Relaxed structures from a DFT study of these cases:
- tricarbonyl(trimethylenemethane)ruthenium adsorbed on a full inhibitor layer of trimethoxy(propyl)silane (bound by Si(nPr)(OMe)3 → SiC6H15O3* + ½ H2; 1.9 per nm²) on bare Ru(0001)
- the reaction Ru(tmm)(CO)3 → C7H5O3Ru* + H* (by C-H scission; Ru(tmm)(CO)3 = tricarbonyl(trimethylenemethane)ruthenium) at a full inhibitor layer of trimethoxy(propyl)silane (bound by Si(nPr)(OMe)3 → SiC6H15O3* + ½ H2; 1.9 per nm²) on bare Ru(0001)
- the reaction Ru(tmm)(CO)3 → Ru(tmm)(CO)2* + CO* (Ru(tmm)(CO)3 = tricarbonyl(trimethylenemethane)ruthenium) at a full inhibitor layer of trimethoxy(propyl)silane (bound by Si(nPr)(OMe)3 → SiC6H15O3* + ½ H2; 1.9 per nm²) on bare Ru(0001)
- the reaction [C6H15O3Si]* + Ru(tmm)(CO)3 → [C6H15O3Si]Ru(tmm)(CO)2* + CO (Ru(tmm)(CO)3 = tricarbonyl(trimethylenemethane)ruthenium) at a full inhibitor layer of trimethoxy(propyl)silane (bound by Si(nPr)(OMe)3 → SiC6H15O3* + ½ H2; 1.9 per nm²) on bare Ru(0001)
- tricarbonyl(trimethylenemethane)ruthenium adsorbed on a full inhibitor layer of trimethoxy(propyl)silane (bound by Si(nPr)(OMe)3 → SiC6H15O3* + ½ H2; 1.9 per nm²), less one molecule per cell, on bare Ru(0001)
- the reaction Ru(tmm)(CO)3 → Ru(tmm)(CO)2* + CO* (Ru(tmm)(CO)3 = tricarbonyl(trimethylenemethane)ruthenium) at a full inhibitor layer of trimethoxy(propyl)silane (bound by Si(nPr)(OMe)3 → SiC6H15O3* + ½ H2; 1.9 per nm²), less one molecule per cell, on bare Ru(0001)

They can include metastable forms and reference structures, such as a clean host or a free molecule. Learned potentials proposed many of the starting structures, and made any amorphous part.

A slab (C18H45O9Ru100Si3), relaxed in r2SCAN+rVV10 with the first 50 atoms held:
175
Lattice="13.485 0 0 -6.7425 11.6784 0 0 0 27.5" pbc="T T F"
Ru 0 1.557 6
Ru 2.697 1.557 6
Ru 5.394 1.557 6
Ru 8.091 1.557 6
Ru 10.788 1.557 6
Ru -1.349 3.893 6
Ru 1.348 3.893 6
Ru 4.045 3.893 6
Ru 6.742 3.893 6
Ru 9.439 3.893 6
Ru -2.697 6.229 6
Ru 0 6.229 6
Ru 2.697 6.229 6
Ru 5.394 6.229 6
Ru 8.091 6.229 6
Ru -4.046 8.564 6
Ru -1.349 8.564 6
Ru 1.348 8.564 6
Ru 4.045 8.564 6
Ru 6.742 8.564 6
Ru -5.394 10.9 6
Ru -2.697 10.9 6
Ru 0 10.9 6
Ru 2.697 10.9 6
Ru 5.394 10.9 6
Ru 1.348 0.779 8.126
Ru 4.045 0.779 8.126
Ru 6.742 0.779 8.126
Ru 9.439 0.779 8.126
Ru 12.136 0.779 8.126
Ru 0 3.114 8.126
Ru 2.697 3.114 8.126
Ru 5.394 3.114 8.126
Ru 8.091 3.114 8.126
Ru 10.788 3.114 8.126
Ru -1.349 5.45 8.126
Ru 1.348 5.45 8.126
Ru 4.045 5.45 8.126
Ru 6.742 5.45 8.126
Ru 9.439 5.45 8.126
Ru -2.697 7.786 8.126
Ru 0 7.786 8.126
Ru 2.697 7.786 8.126
Ru 5.394 7.786 8.126
Ru 8.091 7.786 8.126
Ru -4.046 10.121 8.126
Ru -1.349 10.121 8.126
Ru 1.348 10.121 8.126
Ru 4.045 10.121 8.126
Ru 6.742 10.121 8.126
Ru 5.406 1.553 10.249
Ru 8.096 1.557 10.229
Ru -1.351 3.894 10.241
Ru 1.355 3.893 10.25
Ru 6.743 3.897 10.245
Ru 9.432 3.89 10.247
Ru 0.003 6.223 10.244
Ru -4.049 8.562 10.246
Ru 4.041 8.568 10.245
Ru 5.401 10.895 10.246
Ru -0.001 1.551 10.254
Ru 2.7 1.552 10.273
Ru 10.784 1.554 10.254
Ru 4.039 3.9 10.278
Ru -2.7 6.225 10.25
Ru 2.695 6.231 10.252
Ru 5.389 6.23 10.266
Ru 8.084 6.225 10.255
Ru -1.351 8.565 10.253
Ru 1.35 8.571 10.267
Ru 6.744 8.578 10.252
Ru -5.398 10.898 10.26
Ru -2.696 10.901 10.263
Ru 0.004 10.902 10.253
Ru 2.689 10.901 10.27
Ru 1.321 0.779 12.293
Ru 4.063 0.779 12.291
Ru 6.718 0.809 12.348
Ru 9.45 0.801 12.292
Ru 12.128 0.802 12.293
Ru -0.036 3.082 12.275
Ru 2.664 3.093 12.339
Ru 5.412 3.122 12.3
Ru 8.11 3.138 12.288
Ru 10.796 3.117 12.298
Ru -1.396 5.441 12.28
Ru 9.431 5.434 12.311
Ru 1.294 5.451 12.329
Ru 6.764 5.46 12.294
Ru -2.712 7.746 12.279
Ru 8.096 7.736 12.284
Ru -0.024 7.774 12.309
Ru 2.719 7.814 12.281
Ru 5.399 7.786 12.29
Ru -4.033 10.096 12.337
Ru -1.353 10.092 12.275
Ru 4.043 10.118 12.29
Ru 4.039 5.487 12.352
Ru 1.353 10.137 12.362
Ru 6.727 10.122 12.391
H -0.236 7.333 14.234
H 5.177 2.975 14.315
C 6.02 0.936 14.386
H 5.02 0.453 14.46
C 0.907 5.483 14.473
C 6.538 9.879 14.549
O 2.601 3.169 14.583
O 3.819 5.51 14.61
H 6.158 8.844 14.638
H -1.963 9.549 14.616
O -4.009 9.814 14.563
H 0.068 4.792 14.665
O 1.253 10.418 14.667
H 4.569 10.767 14.651
H 9.842 0.896 14.791
H 1.427 7.53 14.846
H 2.42 1.152 14.886
C 5.881 2.36 14.949
H 6.843 2.881 14.926
C 0.551 6.887 14.922
H 2.846 9.14 14.908
H 0.903 2.054 15.081
Si 2.436 4.748 15.115
H 7.731 7.061 15.116
H 12.581 0.157 15.187
H 9.178 2.495 15.163
H 5.797 5.389 15.189
H 5.094 7.02 15.156
C 5.506 10.791 15.235
C 1.981 2.073 15.273
C -2.779 9.801 15.307
C 4.905 5.977 15.421
C 2.181 9.738 15.535
Si -5.392 9.838 15.515
Si 0.428 11.657 15.45
C 9.423 1.521 15.597
H 9.404 7.029 15.676
H -2.597 10.776 15.755
C 8.373 7.224 15.993
H -2.819 9.039 16.09
H 2.77 10.465 16.089
O 8.285 0.922 16.192
H 1.64 9.1 16.236
H 2.18 2.147 16.343
C -0.1 7.029 16.297
H 10.194 1.65 16.362
H 4.392 1.805 16.427
C 5.291 2.421 16.36
H -0.974 6.377 16.376
H 4.645 5.89 16.476
H -0.43 8.059 16.463
O 8.237 8.54 16.516
O -5.25 11.142 16.493
H 5.024 3.44 16.647
O 2.632 4.725 16.749
H 4.789 9.387 16.733
C 5.193 10.403 16.682
O -0.365 10.939 16.695
H 8.094 6.511 16.771
H 6.015 2.041 17.084
H 0.601 6.762 17.091
H 4.464 11.083 17.131
H 0.674 4.219 17.285
H 6.087 10.432 17.305
H 3.06 0.022 17.717
C 1.67 4.357 17.72
C -4.658 11.207 17.777
C 0.06 10.79 18.039
H 1.975 3.425 18.203
H -4.526 10.214 18.212
H 1.026 11.271 18.212
H 0.138 9.727 18.283
H 1.436 0.118 18.431
H 1.61 5.137 18.482
H -0.681 11.245 18.7

A slab (C18H45O9Ru100Si3), relaxed in r2SCAN+rVV10 with the first 50 atoms held:
175
Lattice="13.485 0 0 -6.7425 11.6784 0 0 0 27.5" pbc="T T F"
Ru 0 1.557 6
Ru 2.697 1.557 6
Ru 5.394 1.557 6
Ru 8.091 1.557 6
Ru 10.788 1.557 6
Ru -1.349 3.893 6
Ru 1.348 3.893 6
Ru 4.045 3.893 6
Ru 6.742 3.893 6
Ru 9.439 3.893 6
Ru -2.697 6.229 6
Ru 0 6.229 6
Ru 2.697 6.229 6
Ru 5.394 6.229 6
Ru 8.091 6.229 6
Ru -4.046 8.564 6
Ru -1.349 8.564 6
Ru 1.348 8.564 6
Ru 4.045 8.564 6
Ru 6.742 8.564 6
Ru -5.394 10.9 6
Ru -2.697 10.9 6
Ru 0 10.9 6
Ru 2.697 10.9 6
Ru 5.394 10.9 6
Ru 1.348 0.779 8.126
Ru 4.045 0.779 8.126
Ru 6.742 0.779 8.126
Ru 9.439 0.779 8.126
Ru 12.136 0.779 8.126
Ru 0 3.114 8.126
Ru 2.697 3.114 8.126
Ru 5.394 3.114 8.126
Ru 8.091 3.114 8.126
Ru 10.788 3.114 8.126
Ru -1.349 5.45 8.126
Ru 1.348 5.45 8.126
Ru 4.045 5.45 8.126
Ru 6.742 5.45 8.126
Ru 9.439 5.45 8.126
Ru -2.697 7.786 8.126
Ru 0 7.786 8.126
Ru 2.697 7.786 8.126
Ru 5.394 7.786 8.126
Ru 8.091 7.786 8.126
Ru -4.046 10.121 8.126
Ru -1.349 10.121 8.126
Ru 1.348 10.121 8.126
Ru 4.045 10.121 8.126
Ru 6.742 10.121 8.126
Ru 8.09 1.546 10.249
Ru 10.788 1.543 10.243
Ru 2.689 1.557 10.241
Ru 5.39 1.563 10.249
Ru 4.044 3.892 10.243
Ru 9.436 3.903 10.248
Ru -2.693 6.22 10.248
Ru 5.394 6.23 10.248
Ru -1.345 8.574 10.242
Ru -2.696 10.899 10.246
Ru 2.7 10.896 10.235
Ru 0 1.558 10.252
Ru -1.338 3.899 10.264
Ru 1.347 3.898 10.266
Ru 6.743 3.893 10.267
Ru 0 6.227 10.257
Ru 2.697 6.234 10.253
Ru 8.094 6.236 10.253
Ru -4.056 8.567 10.265
Ru 1.346 8.565 10.263
Ru 4.045 8.564 10.253
Ru 6.749 8.562 10.254
Ru -5.389 10.897 10.268
Ru 0.003 10.899 10.266
Ru 5.393 10.905 10.258
Ru 1.35 0.794 12.282
Ru 4.015 0.801 12.278
Ru 6.666 0.771 12.331
Ru 9.462 0.827 12.344
Ru 12.137 0.764 12.276
Ru 0.014 3.088 12.344
Ru 2.735 3.092 12.283
Ru 5.354 3.136 12.295
Ru 8.102 3.088 12.321
Ru 10.796 3.111 12.282
Ru 4.058 5.445 12.286
Ru 6.732 5.428 12.307
Ru 9.428 5.441 12.281
Ru 1.389 5.477 12.34
Ru -2.686 7.784 12.279
Ru 0.004 7.823 12.284
Ru 2.727 7.802 12.287
Ru 5.348 7.783 12.283
Ru -4.016 10.127 12.345
Ru -1.345 10.111 12.276
Ru 1.366 10.118 12.345
Ru 4.043 10.126 12.284
Ru 6.713 10.136 12.342
Ru -1.359 5.477 12.359
Ru 8.078 7.743 12.366
C 9.064 1.803 14.217
H 8.185 2.55 14.202
H 10.887 3.058 14.389
H 6.751 5.698 14.404
C -1.46 5.654 14.53
C 7.995 7.479 14.548
H -2.413 7.605 14.455
O -0.011 3.167 14.648
O 1.386 5.522 14.615
H -0.669 7.669 14.641
O -4.044 9.94 14.612
O 6.766 10.113 14.61
O 1.703 10.498 14.639
O 6.531 0.659 14.683
H 5.846 7.189 14.681
H -2.371 5.126 14.828
H 8.915 6.946 14.834
H 0.589 1.224 14.874
H 4.82 1.753 14.946
Si 8.144 0.422 15.004
C 10.161 2.498 15.026
H 3.087 6.583 15.028
C 6.776 6.669 14.971
C -1.557 7.108 14.974
H 3.056 0.248 15.065
Si 0.002 4.77 15.134
H 3.279 4.821 15.094
H 1.484 8.514 15.059
Si 8.047 9.192 15.137
H 4.793 9.712 15.1
H -2.276 10.847 15.101
H 5.259 11.422 15.06
H 1.871 2.422 15.153
C 0.811 2.2 15.318
C 2.612 5.652 15.349
C 5.799 1.654 15.419
H 6.299 2.628 15.365
C 5.588 10.423 15.359
C -3.334 10.932 15.361
H 10.802 1.755 15.516
H 9.017 4.259 15.478
C 1.219 9.467 15.519
H 0.132 9.533 15.615
C 9.561 3.481 16.027
H 0.588 2.189 16.387
H 2.399 5.666 16.418
C 6.679 6.273 16.445
H 5.813 10.388 16.427
H -3.484 10.781 16.432
H 5.71 1.335 16.46
C -1.759 7.339 16.471
H 1.684 9.559 16.502
H 10.316 3.969 16.645
H 5.833 5.597 16.605
O 8.225 0.466 16.655
H 8.846 2.974 16.68
H -1.955 8.394 16.684
O 0.28 4.71 16.763
H 7.586 5.758 16.772
H -2.611 6.757 16.834
O 7.961 9.475 16.761
H 3.347 11.212 16.837
H -0.875 7.034 17.036
H 6.537 7.15 17.08
H -1.112 3.261 17.336
C 9.388 0.161 17.401
H 8.899 7.751 17.465
H 9.908 1.079 17.694
C -0.604 4.155 17.715
C -4.846 8.765 17.778
H -1.366 4.883 18.01
H -3.927 9.286 18.066
H 2.354 11.3 18.305
H -0.027 3.875 18.599
H 7.989 8.702 18.654

A slab (C25H51O12Ru101Si3), relaxed in r2SCAN+rVV10 with the first 50 atoms held:
192
Lattice="13.485 0 0 -6.7425 11.6784 0 0 0 30" pbc="T T F"
Ru 0 1.557 6
Ru 2.697 1.557 6
Ru 5.394 1.557 6
Ru 8.091 1.557 6
Ru 10.788 1.557 6
Ru -1.349 3.893 6
Ru 1.348 3.893 6
Ru 4.045 3.893 6
Ru 6.742 3.893 6
Ru 9.439 3.893 6
Ru -2.697 6.229 6
Ru 0 6.229 6
Ru 2.697 6.229 6
Ru 5.394 6.229 6
Ru 8.091 6.229 6
Ru -4.046 8.564 6
Ru -1.349 8.564 6
Ru 1.348 8.564 6
Ru 4.045 8.564 6
Ru 6.742 8.564 6
Ru -5.394 10.9 6
Ru -2.697 10.9 6
Ru 0 10.9 6
Ru 2.697 10.9 6
Ru 5.394 10.9 6
Ru 1.348 0.779 8.126
Ru 4.045 0.779 8.126
Ru 6.742 0.779 8.126
Ru 9.439 0.779 8.126
Ru 12.136 0.779 8.126
Ru 0 3.114 8.126
Ru 2.697 3.114 8.126
Ru 5.394 3.114 8.126
Ru 8.091 3.114 8.126
Ru 10.788 3.114 8.126
Ru -1.349 5.45 8.126
Ru 1.348 5.45 8.126
Ru 4.045 5.45 8.126
Ru 6.742 5.45 8.126
Ru 9.439 5.45 8.126
Ru -2.697 7.786 8.126
Ru 0 7.786 8.126
Ru 2.697 7.786 8.126
Ru 5.394 7.786 8.126
Ru 8.091 7.786 8.126
Ru -4.046 10.121 8.126
Ru -1.349 10.121 8.126
Ru 1.348 10.121 8.126
Ru 4.045 10.121 8.126
Ru 6.742 10.121 8.126
Ru 8.105 1.547 10.243
Ru 10.788 1.543 10.243
Ru 2.701 1.559 10.226
Ru 9.44 3.891 10.25
Ru -2.692 6.224 10.243
Ru -0.004 6.233 10.25
Ru 5.391 6.23 10.225
Ru -1.339 8.568 10.246
Ru 4.043 8.567 10.248
Ru 6.746 8.562 10.244
Ru -2.695 10.899 10.238
Ru 0.006 1.564 10.254
Ru 5.394 1.563 10.251
Ru -1.344 3.899 10.265
Ru 1.336 3.905 10.26
Ru 4.041 3.891 10.252
Ru 6.75 3.892 10.273
Ru 2.693 6.222 10.268
Ru 8.093 6.24 10.253
Ru -4.052 8.568 10.266
Ru 1.342 8.569 10.261
Ru -5.38 10.899 10.266
Ru 0.003 10.896 10.262
Ru 2.698 10.899 10.251
Ru 5.39 10.903 10.251
Ru 1.311 0.789 12.278
Ru 4.079 0.796 12.329
Ru 6.729 0.764 12.282
Ru 12.146 0.763 12.266
Ru -0.014 3.092 12.342
Ru 8.103 3.11 12.284
Ru 10.782 3.097 12.286
Ru 6.758 5.449 12.286
Ru 9.421 5.434 12.274
Ru 4.042 5.497 12.292
Ru 8.071 7.75 12.34
Ru -2.677 7.79 12.284
Ru -0.003 7.813 12.288
Ru 2.725 7.799 12.283
Ru 5.342 7.781 12.272
Ru -4.015 10.117 12.338
Ru -1.342 10.132 12.283
Ru 4.048 10.118 12.282
Ru 6.727 10.127 12.32
Ru 9.454 0.794 12.38
Ru 2.724 3.04 12.38
Ru 5.418 3.145 12.355
Ru -1.391 5.486 12.357
Ru 1.331 5.506 12.363
Ru 1.346 10.128 12.361
H 2.741 4.587 13.27
C 3.421 1.938 13.981
H 10.689 2.919 14.322
H 8.238 1.896 14.45
H 6.602 5.786 14.358
C 9.179 1.311 14.472
C -1.718 5.567 14.508
H -2.689 7.527 14.494
C 7.963 7.466 14.498
O 6.806 10.094 14.521
H 2.816 1.272 14.605
C 4.711 2.332 14.565
O -0.096 3.2 14.609
H 4.493 4.542 14.594
O -4.079 9.985 14.576
C 5.164 3.697 14.678
H -2.598 4.944 14.702
O 1.07 5.703 14.672
H 5.805 7.307 14.734
O 1.55 10.24 14.7
H 0.535 1.263 14.799
H 8.847 6.891 14.796
H 1.102 8.244 14.768
H 4.787 9.707 14.771
H 6.196 3.891 14.937
H -2.057 10.081 14.906
H 2.879 6.614 14.973
C 6.717 6.724 14.956
C 10.224 2.242 15.088
C -1.96 6.949 15.115
H -1.046 7.548 15.081
Si 8.059 9.163 15.102
H 5.322 11.364 15.13
H 5.456 0.37 15.207
Si -0.221 4.774 15.163
C 5.581 10.31 15.226
C 5.609 1.436 15.262
H 6.647 1.725 15.252
C 0.432 2.149 15.434
C -2.986 10.312 15.439
H 11.085 1.678 15.464
C 2.229 5.909 15.497
C 1.12 9.095 15.451
H 2.758 4.966 15.64
Si 2.074 11.561 15.576
H 8.836 3.762 15.709
H -3.026 11.373 15.678
H 1.405 2.425 15.848
H 0.116 9.263 15.849
H -0.27 1.926 16.241
C 9.623 3.145 16.158
H 1.82 8.895 16.266
H 5.696 10.03 16.273
C 6.715 6.297 16.423
H -3.044 9.734 16.361
O 3.339 10.972 16.447
H 1.923 6.299 16.466
C -2.502 6.883 16.544
H 10.354 3.82 16.606
H 7.551 5.622 16.627
H -3.419 6.291 16.588
O 7.71 0.304 16.701
H 5.795 5.769 16.683
O 8.015 9.294 16.732
Ru 4.64 2.633 16.796
O 0.06 4.724 16.771
H -5.334 11.388 16.822
H 9.158 2.56 16.953
H -2.729 7.868 16.954
H 6.824 7.165 17.076
H -1.767 6.411 17.199
H 11.47 0.448 17.459
C -5.493 10.514 17.466
H -1.36 3.411 17.569
H -0.487 10.822 17.598
C 6.237 3.033 17.729
C 3.494 3.837 17.746
C 3.818 11.545 17.65
C 4.068 1.203 17.845
C 0.487 11.267 17.823
C -0.506 4.027 17.861
H 7.027 10.621 17.968
H 9.821 0.524 18.116
H 1.175 10.473 18.133
H -4.704 10.495 18.215
H 0.257 3.389 18.31
H 4.063 10.741 18.349
O 2.846 4.516 18.417
O 7.111 3.165 18.472
O 3.879 0.34 18.596
H -0.842 4.745 18.612
H 7.098 0.288 18.651

A slab (C25H51O12Ru101Si3), relaxed in r2SCAN+rVV10 with the first 50 atoms held:
192
Lattice="13.485 0 0 -6.7425 11.6784 0 0 0 30" pbc="T T F"
Ru 0 1.557 6
Ru 2.697 1.557 6
Ru 5.394 1.557 6
Ru 8.091 1.557 6
Ru 10.788 1.557 6
Ru -1.349 3.893 6
Ru 1.348 3.893 6
Ru 4.045 3.893 6
Ru 6.742 3.893 6
Ru 9.439 3.893 6
Ru -2.697 6.229 6
Ru 0 6.229 6
Ru 2.697 6.229 6
Ru 5.394 6.229 6
Ru 8.091 6.229 6
Ru -4.046 8.564 6
Ru -1.349 8.564 6
Ru 1.348 8.564 6
Ru 4.045 8.564 6
Ru 6.742 8.564 6
Ru -5.394 10.9 6
Ru -2.697 10.9 6
Ru 0 10.9 6
Ru 2.697 10.9 6
Ru 5.394 10.9 6
Ru 1.348 0.779 8.126
Ru 4.045 0.779 8.126
Ru 6.742 0.779 8.126
Ru 9.439 0.779 8.126
Ru 12.136 0.779 8.126
Ru 0 3.114 8.126
Ru 2.697 3.114 8.126
Ru 5.394 3.114 8.126
Ru 8.091 3.114 8.126
Ru 10.788 3.114 8.126
Ru -1.349 5.45 8.126
Ru 1.348 5.45 8.126
Ru 4.045 5.45 8.126
Ru 6.742 5.45 8.126
Ru 9.439 5.45 8.126
Ru -2.697 7.786 8.126
Ru 0 7.786 8.126
Ru 2.697 7.786 8.126
Ru 5.394 7.786 8.126
Ru 8.091 7.786 8.126
Ru -4.046 10.121 8.126
Ru -1.349 10.121 8.126
Ru 1.348 10.121 8.126
Ru 4.045 10.121 8.126
Ru 6.742 10.121 8.126
Ru 10.789 1.543 10.239
Ru 2.683 1.56 10.228
Ru 8.099 1.556 10.236
Ru 1.338 3.905 10.243
Ru -2.691 6.223 10.238
Ru -0.005 6.23 10.241
Ru 5.391 6.223 10.242
Ru -1.338 8.57 10.235
Ru 6.742 8.564 10.241
Ru -0.002 10.897 10.25
Ru 0.009 1.563 10.257
Ru 5.398 1.567 10.251
Ru -1.346 3.896 10.259
Ru 4.04 3.888 10.255
Ru 6.743 3.892 10.25
Ru 9.441 3.891 10.251
Ru 2.691 6.218 10.276
Ru 8.089 6.236 10.256
Ru -4.058 8.572 10.265
Ru 1.348 8.567 10.255
Ru 4.046 8.569 10.253
Ru -5.387 10.9 10.282
Ru -2.695 10.891 10.258
Ru 2.699 10.896 10.265
Ru 5.394 10.897 10.274
Ru 1.303 0.789 12.293
Ru 4.071 0.78 12.322
Ru 6.754 0.774 12.267
Ru 9.439 0.811 12.343
Ru 12.173 0.777 12.269
Ru 0.008 3.109 12.334
Ru 8.087 3.12 12.276
Ru 10.783 3.091 12.288
Ru 6.745 5.426 12.305
Ru 9.43 5.428 12.273
Ru -1.395 5.483 12.341
Ru 1.343 5.503 12.347
Ru 4.052 5.507 12.316
Ru 8.06 7.735 12.335
Ru -2.673 7.793 12.271
Ru 0.016 7.794 12.274
Ru 2.709 7.763 12.279
Ru 5.363 7.751 12.27
Ru -4.019 10.119 12.347
Ru -1.331 10.123 12.273
Ru 1.308 10.111 12.343
Ru 4.051 10.113 12.335
Ru 6.746 10.127 12.345
Ru 2.734 3.046 12.41
Ru 5.416 3.104 12.377
H 2.719 4.615 13.297
C 3.98 2.359 13.846
H 4.068 1.204 14.097
H 10.882 2.704 14.329
H -2.52 7.755 14.328
H 7.041 5.446 14.425
C 9.386 1.087 14.497
C -1.787 5.675 14.467
C 8.091 7.359 14.464
O -0.106 3.28 14.578
O -4.003 9.854 14.614
O 6.834 9.984 14.632
O 3.914 10.105 14.599
O 1.322 10.201 14.622
H 8.361 1.448 14.658
H -2.734 5.183 14.726
H 9.087 6.94 14.663
H 1.026 1.586 14.764
H -0.833 7.59 14.754
H 3.545 8.071 14.792
H -0.644 9.692 14.826
H 12.656 0.117 14.872
C 4.743 3.054 14.881
C -1.812 7.129 14.939
H 6.381 1.636 14.963
O 1.055 5.575 14.97
C 7.068 6.385 15.045
H 6.05 6.781 14.987
H 1.478 7.589 15.041
H -2.404 11.054 15.039
C 10.355 2.098 15.114
Si 8.122 9.038 15.139
Si 2.663 11.068 15.124
Si -0.383 4.801 15.214
H 5.191 8.611 15.156
C 4.138 8.851 15.272
C 0.766 2.456 15.37
C 6.006 2.558 15.405
H 3.205 4.466 15.437
C 0.121 10.224 15.397
H 2.785 0.047 15.548
H 8.972 3.695 15.458
C -3.369 10.807 15.477
C 6.427 11.059 15.492
H 11.196 1.606 15.621
H 1.688 2.987 15.609
H 6.778 3.291 15.61
H -0.216 11.249 15.566
C 4.215 4.142 15.66
C 1.47 6.72 15.707
C 9.675 3.092 16.042
H 4.891 4.936 15.952
H -6.192 11.529 15.958
H 2.479 6.546 16.086
H 0.248 2.156 16.283
H 3.88 8.942 16.329
H 5.755 10.687 16.267
C -2.224 7.365 16.394
H 0.287 9.728 16.357
H 10.393 3.761 16.521
H 8.412 5.571 16.542
C 7.388 5.945 16.476
H -3.23 10.373 16.466
H 0.803 6.919 16.551
H -3.238 7.008 16.583
H -2.191 8.429 16.644
H 9.105 2.586 16.824
O -0.595 4.618 16.826
H 6.725 5.151 16.82
O 8.119 9.026 16.761
O 2.766 10.9 16.752
Ru 4.526 2.355 16.992
H -1.561 6.829 17.074
H 7.3 6.786 17.163
H 8.083 0.667 17.278
H 1.39 4.516 17.49
C 5.069 0.655 17.621
H -5.037 10.849 17.736
C 2.05 11.644 17.73
C 2.814 2.028 17.765
C 0.366 4.559 17.871
C -5.398 9.837 17.921
O -1.326 11.33 18.08
H 9.497 0.528 18.344
O 1.852 1.708 18.324
C 5.365 3.383 18.333
H 7.067 9.894 18.306
H 1.491 10.956 18.365
H 0.185 3.671 18.475
H 0.263 5.444 18.505
H -4.763 9.374 18.678
O 5.813 3.95 19.229

A slab (C18H45O9Ru100Si3), relaxed in r2SCAN+rVV10 with the first 50 atoms held:
175
Lattice="13.485 0 0 -6.7425 11.6784 0 0 0 27.5" pbc="T T F"
Ru 0 1.557 6
Ru 2.697 1.557 6
Ru 5.394 1.557 6
Ru 8.091 1.557 6
Ru 10.788 1.557 6
Ru -1.349 3.893 6
Ru 1.348 3.893 6
Ru 4.045 3.893 6
Ru 6.742 3.893 6
Ru 9.439 3.893 6
Ru -2.697 6.229 6
Ru 0 6.229 6
Ru 2.697 6.229 6
Ru 5.394 6.229 6
Ru 8.091 6.229 6
Ru -4.046 8.564 6
Ru -1.349 8.564 6
Ru 1.348 8.564 6
Ru 4.045 8.564 6
Ru 6.742 8.564 6
Ru -5.394 10.9 6
Ru -2.697 10.9 6
Ru 0 10.9 6
Ru 2.697 10.9 6
Ru 5.394 10.9 6
Ru 1.348 0.779 8.126
Ru 4.045 0.779 8.126
Ru 6.742 0.779 8.126
Ru 9.439 0.779 8.126
Ru 12.136 0.779 8.126
Ru 0 3.114 8.126
Ru 2.697 3.114 8.126
Ru 5.394 3.114 8.126
Ru 8.091 3.114 8.126
Ru 10.788 3.114 8.126
Ru -1.349 5.45 8.126
Ru 1.348 5.45 8.126
Ru 4.045 5.45 8.126
Ru 6.742 5.45 8.126
Ru 9.439 5.45 8.126
Ru -2.697 7.786 8.126
Ru 0 7.786 8.126
Ru 2.697 7.786 8.126
Ru 5.394 7.786 8.126
Ru 8.091 7.786 8.126
Ru -4.046 10.121 8.126
Ru -1.349 10.121 8.126
Ru 1.348 10.121 8.126
Ru 4.045 10.121 8.126
Ru 6.742 10.121 8.126
Ru 10.788 1.545 10.242
Ru 2.694 1.56 10.235
Ru 8.1 1.553 10.242
Ru 4.042 3.894 10.239
Ru 9.44 3.898 10.246
Ru -2.693 6.224 10.242
Ru 5.389 6.228 10.247
Ru -1.345 8.568 10.234
Ru 6.744 8.564 10.243
Ru 0.001 1.556 10.255
Ru 5.392 1.559 10.253
Ru -1.344 3.897 10.263
Ru 1.346 3.896 10.262
Ru 6.739 3.892 10.265
Ru -0.003 6.225 10.252
Ru 2.699 6.229 10.259
Ru 8.091 6.237 10.254
Ru -4.054 8.571 10.264
Ru 1.344 8.565 10.257
Ru 4.043 8.569 10.263
Ru -5.39 10.899 10.274
Ru -2.699 10.901 10.254
Ru 0.001 10.9 10.252
Ru 2.695 10.899 10.269
Ru 5.391 10.9 10.276
Ru 1.359 0.795 12.278
Ru 4.056 0.8 12.296
Ru 6.7 0.808 12.28
Ru 12.161 0.78 12.276
Ru 0.013 3.094 12.336
Ru 2.742 3.102 12.283
Ru 5.382 3.108 12.307
Ru 8.069 3.119 12.285
Ru 10.776 3.1 12.293
Ru 4.055 5.444 12.292
Ru 6.736 5.423 12.316
Ru 9.428 5.427 12.277
Ru 1.374 5.471 12.337
Ru 8.07 7.747 12.347
Ru -2.678 7.793 12.278
Ru -0.005 7.809 12.273
Ru 2.711 7.763 12.278
Ru 5.362 7.76 12.276
Ru -4.02 10.14 12.349
Ru -1.343 10.136 12.275
Ru 1.305 10.111 12.348
Ru 4.045 10.116 12.344
Ru 6.735 10.127 12.339
Ru 9.436 0.818 12.351
Ru -1.385 5.478 12.357
H 10.816 2.74 14.366
H 6.993 5.567 14.412
H -2.423 7.669 14.396
C 9.308 1.131 14.505
C -1.626 5.627 14.519
C 8.081 7.45 14.497
H 8.261 1.461 14.628
O 0.06 3.218 14.623
O 1.268 5.523 14.633
O -4.023 9.975 14.628
H 12.743 0.26 14.722
H 1.303 1.596 14.681
H 9.059 7.003 14.727
H 1.876 7.488 14.7
H 4.38 8.161 14.719
O 6.786 10.041 14.664
O 3.894 10.146 14.657
O 1.295 10.221 14.66
H -2.539 5.084 14.786
H -0.692 9.775 14.844
H 5.998 6.948 14.857
H -0.751 7.578 14.879
H -2.489 11.3 14.851
C 6.991 6.516 15.015
C -1.715 7.067 15.024
C 10.236 2.17 15.141
Si -0.145 4.797 15.138
Si 2.63 11.116 15.131
C 1.143 2.515 15.249
H 2.071 3.097 15.199
Si 8.11 9.138 15.152
H 8.806 3.763 15.339
C 1.932 6.581 15.317
H 2.981 6.303 15.449
C 4.136 8.956 15.427
C 0.067 10.353 15.379
C -3.342 10.941 15.431
C 6.44 11.212 15.414
H -0.257 11.399 15.409
H 2.758 0.121 15.646
H 11.04 1.7 15.724
H -6.162 11.657 15.869
C 9.491 3.197 15.981
H 3.25 8.68 15.997
H 4.963 9.118 16.116
H 5.716 10.963 16.193
H 0.879 2.288 16.286
H 1.46 6.776 16.285
H 0.192 9.96 16.394
H -3.009 10.479 16.364
H 10.175 3.9 16.463
C 7.134 6.07 16.47
C -2.182 7.23 16.47
H 8.127 5.65 16.65
H -3.165 6.775 16.614
H 6.395 5.301 16.711
H -2.269 8.288 16.737
H 8.893 2.717 16.759
O -0.089 4.778 16.781
O 8.164 9.147 16.787
O 2.738 10.969 16.775
H 1.948 4.518 17.193
H -1.487 6.748 17.16
H 7.004 6.912 17.152
H 8.002 0.683 17.276
C 8.811 0.098 17.725
C 0.975 4.578 17.691
H -5.001 10.977 17.733
C -5.481 10.006 17.891
H 6.946 10.173 18.11
H 9.515 0.793 18.191
H 0.814 3.655 18.253
H 1 5.411 18.398
H 1.643 11.135 18.5
H -5.018 9.532 18.759
